Relaxed structures: Pm-3m Ti3InN(100) on Fm-3m GeTe(100)

1 cell of Ti3InN(100) on 1 of GeTe(100), with [001] along [011]; the film is strained by +0.6% and +0.6% in the plane and −0.6% along its normal. The learned potential PET-MAD placed the film on the substrate, for up to three pairs of terminations. DFT then relaxed up to 6 Å on each side of the interface, with the rest of the substrate held and the rest of the film rigid, and the same atoms of each slab alone.

The interface (8 Ge, 3 In, 3 N, 8 Te and 9 Ti atoms), relaxed in r2SCAN+rVV10:
31
Lattice="4.2036 0 0 0 4.2036 0 0 0 48" pbc="T T F"
Te 0.001 4.084 6.955
Ge 2.103 2.269 7.128
Ge 4.2 0.091 9.79
Te 2.103 2.001 9.909
Te 0 0 12.932
Ge 2.102 2.102 12.932
Ge 0 0 15.904
Te 2.102 2.102 15.904
Te 0 0 18.877
Ge 2.102 2.102 18.877
Ge 0 0 21.849
Te 2.102 2.102 21.849
Ge 2.036 1.86 24.674
Te 0.006 4.172 24.759
Te 2.439 2.373 27.647
Ge 0.911 0.848 28.87
Ti 3.131 0.99 30.371
Ti 1.055 3.066 30.371
N 3.155 3.088 30.775
In 1.02 0.953 32.654
Ti 3.124 3.057 32.73
Ti 3.117 0.93 34.764
Ti 0.999 3.049 34.763
N 3.097 3.028 34.802
Ti 3.108 3.038 36.847
In 1.005 0.937 36.86
N 3.103 3.035 38.871
Ti 3.108 0.934 38.989
Ti 1.001 3.034 38.992
Ti 3.106 3.035 40.91
In 1.004 0.93 41.084

The slab of Fm-3m GeTe(100) alone (8 Ge and 8 Te atoms), relaxed in r2SCAN+rVV10:
16
Lattice="4.2036 0 0 0 4.2036 0 0 0 34.56" pbc="T T F"
Te 0.001 4.084 6.844
Ge 2.103 2.269 7.016
Ge 4.2 0.091 9.678
Te 2.103 2.001 9.797
Te 0 0 12.82
Ge 2.102 2.102 12.82
Ge 0 0 15.792
Te 2.102 2.102 15.792
Te 0 0 18.765
Ge 2.102 2.102 18.765
Ge 0 0 21.737
Te 2.102 2.102 21.737
Te 0 4.193 24.742
Ge 2.1 2.247 24.907
Ge 4.198 0.221 27.485
Te 2.1 2.092 27.731

The strained slab of Pm-3m Ti3InN(100) alone (3 In, 3 N and 9 Ti atoms), relaxed in r2SCAN+rVV10:
15
Lattice="4.2036 0 0 0 4.2036 0 0 0 24" pbc="T T F"
N 3.139 3.06 6.732
Ti 3.139 0.958 6.997
Ti 1.037 3.06 6.997
In 1.037 0.958 8.938
Ti 3.139 3.06 8.935
Ti 3.138 0.96 11.004
Ti 1.037 3.061 11.003
N 3.139 3.062 10.981
In 1.035 0.96 13.063
Ti 3.138 3.061 13.05
N 3.133 3.059 15.075
Ti 3.138 0.958 15.192
Ti 1.031 3.058 15.195
Ti 3.136 3.058 17.113
In 1.034 0.954 17.287

The interface (8 Ge, 3 In, 3 N, 8 Te and 9 Ti atoms), relaxed in r2SCAN+rVV10:
31
Lattice="4.2036 0 0 0 4.2036 0 0 0 48" pbc="T T F"
Te 0.001 4.084 6.911
Ge 2.103 2.269 7.083
Ge 4.2 0.091 9.746
Te 2.103 2.001 9.865
Te 0 0 12.888
Ge 2.102 2.102 12.888
Ge 0 0 15.86
Te 2.102 2.102 15.86
Te 0 0 18.832
Ge 2.102 2.102 18.832
Ge 0 0 21.805
Te 2.102 2.102 21.805
Ge 2.112 1.907 24.636
Te 0.008 4.2 24.712
Te 2.117 2.065 27.839
Ge 0.004 3.918 27.933
In 0.039 0.144 30.649
Ti 2.142 2.26 30.66
Ti 2.14 0.109 32.724
Ti 0.037 2.227 32.725
N 2.138 2.204 32.7
In 0.038 0.113 34.788
Ti 2.139 2.215 34.783
N 2.138 2.212 36.844
Ti 2.14 0.11 36.866
Ti 0.034 2.208 36.867
In 0.037 0.11 38.92
Ti 2.138 2.213 38.931
Ti 2.139 0.106 40.892
Ti 0.036 2.21 40.893
N 2.142 2.208 41.141

The strained slab of Pm-3m Ti3InN(100) alone (3 In, 3 N and 9 Ti atoms), relaxed in r2SCAN+rVV10:
15
Lattice="4.2036 0 0 0 4.2036 0 0 0 24" pbc="T T F"
In 0.041 0.106 6.72
Ti 2.143 2.207 6.852
Ti 2.143 0.106 8.89
Ti 0.041 2.207 8.89
N 2.142 2.208 8.865
In 0.041 0.106 10.946
Ti 2.143 2.208 10.934
Ti 2.145 0.108 13.016
Ti 0.038 2.207 13.016
N 2.142 2.21 12.994
In 0.041 0.109 15.07
Ti 2.142 2.211 15.08
Ti 2.143 0.104 17.042
Ti 0.04 2.208 17.043
N 2.146 2.206 17.291
